Relaxed structures from a DFT study of Pb on Ge's site at the extrinsic stacking fault on (111) in Ge (Fd-3m)

They can include metastable forms, forms that only their symmetry keeps from distorting, and reference structures, such as a clean host or a free molecule. Many lattices were held, and may come from another functional. Learned potentials proposed many of the starting structures, and made any amorphous part.

A periodic cell with the fault and a point defect at one site (167 Ge and 1 Pb atoms), relaxed in r2SCAN:
168
Lattice="12.0491 -6.9566 0 0 13.9131 0 0 0 22.9983" pbc="T T T"
Ge 6.022 -3.477 2.438
Ge 10.038 -3.482 2.439
Ge 4.016 0.004 2.439
Ge 8.033 -0.001 2.441
Ge 2.012 3.476 2.439
Ge 6.029 3.48 2.438
Ge 10.045 3.476 2.438
Ge 0 6.952 2.438
Ge 4.017 6.956 2.442
Ge 8.034 6.96 2.439
Ge 2.004 10.433 2.439
Ge 0.001 -0.001 2.621
Ge 8.03 -4.636 3.26
Ge 2.032 -1.173 3.301
Ge 6.024 -1.158 3.259
Ge 10.042 -1.163 3.259
Ge 0.001 2.344 3.3
Ge 4.021 2.322 3.26
Ge 8.036 2.32 3.259
Ge 2.009 5.795 3.26
Ge 6.028 5.798 3.26
Ge 10.02 5.784 3.3
Ge 0.001 9.27 3.26
Ge 4.015 9.277 3.26
Ge 8.033 -4.638 5.718
Ge 2.027 -1.171 5.748
Ge 6.025 -1.161 5.719
Ge 10.042 -1.159 5.719
Ge 0 2.34 5.748
Ge 4.017 2.319 5.719
Ge 8.031 2.318 5.719
Ge 2.007 5.798 5.719
Ge 6.024 5.795 5.719
Ge 10.022 5.785 5.748
Ge 0 9.274 5.719
Ge 4.018 9.275 5.719
Ge 10.041 -5.797 6.543
Ge 8.035 -2.319 6.539
Ge 2.01 1.16 6.544
Ge 6.025 1.158 6.54
Ge 10.04 1.16 6.539
Ge 4.016 4.638 6.54
Ge 2.01 8.117 6.54
Ge 6.026 8.115 6.539
Ge 0.001 11.593 6.544
Ge 4.031 -2.327 6.562
Ge 8.02 4.63 6.562
Ge 0.001 4.653 6.562
Ge 10.04 -5.796 9.022
Ge 4.024 -2.323 9.035
Ge 8.034 -2.319 9.019
Ge 2.011 1.16 9.023
Ge 6.025 1.159 9.019
Ge 10.042 1.16 9.019
Ge 0.001 4.645 9.035
Ge 4.017 4.637 9.02
Ge 8.027 4.634 9.035
Ge 2.009 8.117 9.02
Ge 6.026 8.116 9.019
Ge 0.001 11.593 9.023
Ge 8.032 -4.638 9.842
Ge 2.009 -1.161 9.842
Ge 6.029 -1.158 9.844
Ge 10.037 -1.157 9.844
Ge 0 2.319 9.841
Ge 4.017 2.319 9.843
Ge 8.032 2.314 9.844
Ge 2.012 5.799 9.844
Ge 6.02 5.799 9.844
Ge 10.04 5.796 9.841
Ge 0 9.274 9.843
Ge 4.016 9.27 9.844
Ge 8.033 -4.636 12.295
Ge 2.01 -1.159 12.294
Ge 6.028 -1.156 12.295
Ge 10.039 -1.159 12.294
Ge 0.002 2.319 12.294
Ge 4.02 2.32 12.296
Ge 8.036 2.317 12.295
Ge 2.013 5.798 12.295
Ge 6.024 5.801 12.295
Ge 10.043 5.798 12.293
Ge 0.002 9.274 12.295
Ge 4.016 9.273 12.295
Ge 6.021 -3.476 13.108
Ge 10.042 -3.478 13.113
Ge 0.001 0 13.117
Ge 4.017 0 13.114
Ge 8.033 0 13.121
Ge 2.009 3.478 13.114
Ge 6.03 3.481 13.108
Ge 10.042 3.479 13.113
Ge 0 6.951 13.108
Ge 4.017 6.957 13.122
Ge 8.034 6.956 13.113
Ge 2.009 10.435 13.114
Ge 6.015 -3.472 15.583
Ge 10.04 -3.479 15.592
Ge 0.001 0 15.597
Ge 4.017 0.002 15.593
Ge 8.033 0 15.599
Ge 2.01 3.478 15.592
Ge 6.035 3.484 15.583
Ge 10.043 3.477 15.592
Ge 0 6.945 15.583
Ge 4.017 6.957 15.599
Ge 8.033 6.958 15.592
Ge 2.007 10.433 15.592
Ge 8.021 -4.63 16.395
Ge 2.01 -1.16 16.418
Ge 6.024 -1.157 16.416
Ge 10.042 -1.162 16.416
Ge 0.001 2.32 16.417
Ge 4.03 2.327 16.396
Ge 8.037 2.32 16.416
Ge 2.01 5.795 16.417
Ge 6.028 5.799 16.416
Ge 10.042 5.797 16.417
Ge 0.001 9.261 16.395
Ge 4.015 9.277 16.416
Ge 8.014 -4.627 18.844
Ge 4.036 2.33 18.844
Ge 0 9.253 18.844
Ge 2.012 -1.161 18.878
Ge 6.024 -1.157 18.874
Ge 10.039 -1.162 18.874
Ge 0.001 2.322 18.877
Ge 8.035 2.317 18.874
Ge 2.01 5.796 18.875
Ge 6.025 5.799 18.874
Ge 10.038 5.794 18.876
Ge 4.014 9.275 18.874
Ge 10.015 -5.782 19.654
Ge 4.019 -2.32 19.694
Ge 8.03 -2.318 19.692
Ge 2.036 1.176 19.656
Ge 6.028 1.162 19.693
Ge 10.042 1.156 19.693
Ge 0.001 4.64 19.694
Ge 4.02 4.639 19.693
Ge 8.031 4.636 19.693
Ge 2.008 8.113 19.693
Ge 6.023 8.118 19.693
Ge 0.001 11.563 19.656
Ge 9.894 -5.713 22.093
Ge 2.154 1.243 22.094
Ge 0.001 11.425 22.094
Ge 4.012 -2.316 22.153
Ge 8.011 -2.299 22.154
Ge 10.034 1.129 22.154
Ge 6.054 1.167 22.155
Ge 0.001 4.632 22.153
Ge 8.037 4.639 22.152
Ge 4.039 4.658 22.155
Ge 2.016 8.086 22.155
Ge 5.996 8.124 22.154
Ge 6.019 -3.475 22.976
Ge 10.015 -3.441 22.973
Pb 0 0 22.978
Ge 4.063 0.005 22.974
Ge 8.034 -0.001 22.979
Ge 10.023 3.436 22.973
Ge 2.036 3.515 22.974
Ge 6.032 3.482 22.976
Ge 0.001 6.949 22.976
Ge 4.018 6.956 22.98
Ge 7.987 6.961 22.974
Ge 2.028 10.392 22.974
